Relaxed structures from a DFT study of gaseous InMe3(thf); name: trimethyl(tetrahydrofuran)indium

They can include metastable forms and fragments. An ion may have rearranged or come apart. Learned potentials proposed many of the starting structures.

The neutral form of InMe3(thf) (7 C, 17 H, 1 In and 1 O atoms, singlet), relaxed in ωB97X-D3(BJ):
26
pbc="F F F"
In -0.696 0.302 -1.425
C -0.185 2.328 -1.976
H -0.657 2.605 -2.933
H 0.904 2.431 -2.104
H -0.516 3.06 -1.221
C -0.062 -1.36 -2.653
H -0.531 -1.303 -3.649
H -0.338 -2.333 -2.215
H 1.029 -1.343 -2.804
C -2.321 0.015 -0.017
H -3.265 0.388 -0.448
H -2.474 -1.046 0.239
H -2.154 0.575 0.918
C 0.509 0.132 2.48
C 0.482 -1.309 1.933
C 1.344 -1.219 0.678
O 1.076 0.092 0.162
C 0.993 0.983 1.288
H -0.484 0.449 2.828
H 1.204 0.228 3.328
H 0.864 -2.049 2.651
H -0.543 -1.597 1.656
H 1.094 -1.944 -0.107
H 2.421 -1.297 0.912
H 1.993 1.411 1.468
H 0.309 1.797 1.011

The cation of InMe3(thf) (7 C, 17 H, 1 In and 1 O atoms, charge +1, doublet), relaxed in ωB97X-D3(BJ):
26
pbc="F F F"
In -1.536 -0.552 -0.63
C -0.263 -0.243 -2.892
H -1.102 -0.506 -3.545
H 0.515 -0.992 -2.72
H -0.012 0.815 -2.773
C -2.6 1.262 -0.708
H -3.484 1.159 -1.352
H -1.962 2.064 -1.106
H -2.931 1.539 0.304
C -1.288 -2.639 -0.527
H -0.248 -2.91 -0.758
H -1.535 -2.995 0.485
H -1.955 -3.137 -1.244
C 2.022 0.067 2.084
C 1.953 1.465 1.465
C 0.55 1.5 0.879
O 0.272 0.114 0.505
C 1.285 -0.782 1.06
H 1.497 0.043 3.052
H 3.05 -0.285 2.246
H 2.112 2.271 2.195
H 2.706 1.574 0.668
H -0.208 1.808 1.617
H 0.452 2.12 -0.023
H 0.77 -1.656 1.482
H 1.939 -1.105 0.235

The anion of InMe3(thf) (7 C, 17 H, 1 In and 1 O atoms, charge -1, doublet), relaxed in ωB97X-D3(BJ):
26
pbc="F F F"
In -1.682 0.461 -1.901
C -0.736 2.461 -1.578
H -0.934 3.151 -2.415
H 0.361 2.358 -1.481
H -1.121 2.933 -0.655
C -0.05 -1.033 -2.198
H 0.213 -1.124 -3.265
H -0.34 -2.037 -1.838
H 0.864 -0.724 -1.657
C -2.894 -0.073 -0.105
H -3.911 0.348 -0.178
H -2.991 -1.169 0
H -2.434 0.321 0.821
C 0.588 0.466 1.361
C 0.291 -1.049 1.439
C 1.677 -1.699 1.287
O 2.628 -0.687 1.618
C 2.092 0.517 1.071
H 0.004 0.968 0.578
H 0.364 0.96 2.32
H -0.168 -1.312 2.404
H -0.396 -1.368 0.643
H 1.835 -2.033 0.244
H 1.849 -2.553 1.961
H 2.614 1.364 1.543
H 2.277 0.552 -0.02

The neutral form of InMe2(thf) (6 C, 14 H, 1 In and 1 O atoms, doublet), relaxed in ωB97X-D3(BJ):
22
pbc="F F F"
In -1.967 -0.549 0.762
C -1.912 1.572 0.204
H -1.364 1.714 -0.742
H -1.454 2.202 0.982
H -2.944 1.927 0.054
C -2.08 -2.005 -0.866
H -3.138 -2.212 -1.096
H -1.605 -2.959 -0.591
H -1.604 -1.617 -1.783
C 1.546 0.22 -0.864
C 1.646 1.216 0.314
C 1.134 0.415 1.524
O 0.476 -0.739 0.981
C 1.233 -1.109 -0.179
H 0.719 0.496 -1.536
H 2.466 0.17 -1.465
H 1.025 2.104 0.134
H 2.678 1.558 0.48
H 0.404 0.952 2.145
H 1.964 0.072 2.166
H 2.153 -1.627 0.149
H 0.624 -1.801 -0.773

The cation of InMe2(thf) (6 C, 14 H, 1 In and 1 O atoms, charge +1, singlet), relaxed in ωB97X-D3(BJ):
22
pbc="F F F"
In -1.903 -0.441 -0.618
C -1.5 -1.078 -2.57
H -0.923 -2.015 -2.541
H -0.908 -0.313 -3.095
H -2.432 -1.252 -3.123
C -2.957 0.047 1.122
H -2.894 1.131 1.3
H -2.517 -0.48 1.981
H -4.014 -0.237 1.029
C 2.517 0.029 0.205
C 1.957 0.997 1.252
C 0.513 0.54 1.385
O 0.161 0.042 0.05
C 1.364 -0.098 -0.777
H 3.429 0.401 -0.282
H 2.746 -0.947 0.659
H 2 2.035 0.886
H 2.49 0.951 2.212
H -0.194 1.34 1.643
H 0.4 -0.296 2.093
H 1.309 -1.068 -1.289
H 1.354 0.713 -1.522

The anion of InMe2(thf) (6 C, 14 H, 1 In and 1 O atoms, charge -1, singlet), relaxed in ωB97X-D3(BJ):
22
pbc="F F F"
In 1.625 -1.567 -1.446
C -0.458 -2.235 -0.762
H -0.48 -2.742 0.222
H -1.205 -1.42 -0.759
H -0.796 -2.976 -1.515
C 0.773 -0.043 -2.929
H 0.349 -0.619 -3.777
H 1.521 0.657 -3.345
H -0.06 0.546 -2.499
C 0.671 0.196 1.807
C 0.714 1.294 0.72
C -0.765 1.627 0.498
O -1.404 1.344 1.741
C -0.82 0.118 2.182
H 1.287 0.477 2.676
H 1.041 -0.77 1.432
H 1.258 2.181 1.082
H 1.201 0.962 -0.209
H -1.188 0.99 -0.3
H -0.957 2.682 0.251
H -1.005 0.03 3.264
H -1.302 -0.732 1.666
